Relaxed structures: MgIr2O6

In MgIr2O6, every O atom was replaced by C, N, S or Se. Each began in the structure of MgIr2O6, and the atoms and the lattice relaxed within its symmetry.

MgIr2C6 (Cmmm), unstable to distortion according to a learned potential, relaxed in PBEsol (Quantum ESPRESSO):
{"group": "Cmmm", "cell": {"a": 6.972, "b": 7.032, "c": 9.224}, "sites": [["C", "4g", 0.2143, 0.5, 0], ["C", "4j", 0, 0.2302, 0.5], ["C", "8n", 0, 0.2175, 0.1413], ["C", "8o", 0.1791, 0.5, 0.3222], ["Ir", "2a", 0, 0, 0], ["Ir", "2c", 0, 0.5, 0.5], ["Ir", "4l", 0, 0.5, 0.1479], ["Mg", "4k", 0, 0, 0.3331]]}

MgIr2N6 (Cmmm), unstable to distortion according to a learned potential, relaxed in PBEsol (Quantum ESPRESSO):
{"group": "Cmmm", "cell": {"a": 6.565, "b": 6.671, "c": 9.239}, "sites": [["Ir", "2a", 0, 0, 0], ["Ir", "2c", 0, 0.5, 0.5], ["Ir", "4k", 0, 0, 0.3308], ["Mg", "4l", 0, 0.5, 0.1641], ["N", "4g", 0.226, 0.5, 0], ["N", "4j", 0, 0.1943, 0.5], ["N", "8n", 0, 0.1878, 0.1781], ["N", "8o", 0.2052, 0.5, 0.354]]}

MgIr2S6 (Cmmm), unstable to distortion according to a learned potential, relaxed in PBEsol (Quantum ESPRESSO):
{"group": "Cmmm", "cell": {"a": 7.659, "b": 7.759, "c": 11.096}, "sites": [["Ir", "2a", 0, 0, 0], ["Ir", "2c", 0, 0.5, 0.5], ["Ir", "4k", 0, 0, 0.3347], ["Mg", "4l", 0, 0.5, 0.1666], ["S", "4g", 0.2005, 0.5, 0], ["S", "4j", 0, 0.1932, 0.5], ["S", "8n", 0, 0.1827, 0.1689], ["S", "8o", 0.1969, 0.5, 0.3392]]}

MgIr2Se6 (Cmmm), unstable to distortion according to a learned potential, relaxed in PBEsol (Quantum ESPRESSO):
{"group": "Cmmm", "cell": {"a": 8.076, "b": 8.193, "c": 11.656}, "sites": [["Ir", "2a", 0, 0, 0], ["Ir", "2c", 0, 0.5, 0.5], ["Ir", "4k", 0, 0, 0.3343], ["Mg", "4l", 0, 0.5, 0.1666], ["Se", "4g", 0.1995, 0.5, 0], ["Se", "4j", 0, 0.1934, 0.5], ["Se", "8n", 0, 0.184, 0.1684], ["Se", "8o", 0.1965, 0.5, 0.3388]]}

MgIr2N6 (Cmmm), held on the lattice of MgIr2O6, relaxed in r2SCAN (VASP):
{"group": "Cmmm", "cell": {"a": 6.36, "b": 6.468, "c": 9.39}, "sites": [["Ir", "2a", 0, 0, 0], ["Ir", "2c", 0, 0.5, 0.5], ["Ir", "4k", 0, 0, 0.3258], ["Mg", "4l", 0, 0.5, 0.1631], ["N", "4g", 0.2204, 0.5, 0], ["N", "4j", 0, 0.1906, 0.5], ["N", "8n", 0, 0.1933, 0.1776], ["N", "8o", 0.2029, 0.5, 0.3518]]}

MgIr2N6 (Cmmm), held on the lattice of MgIr2O6, relaxed in PBEsol (Quantum ESPRESSO):
{"group": "Cmmm", "cell": {"a": 6.349, "b": 6.448, "c": 9.354}, "sites": [["Ir", "2a", 0, 0, 0], ["Ir", "2c", 0, 0.5, 0.5], ["Ir", "4k", 0, 0, 0.3272], ["Mg", "4l", 0, 0.5, 0.1647], ["N", "4g", 0.2193, 0.5, 0], ["N", "4j", 0, 0.1922, 0.5], ["N", "8n", 0, 0.1906, 0.1755], ["N", "8o", 0.2051, 0.5, 0.3535]]}
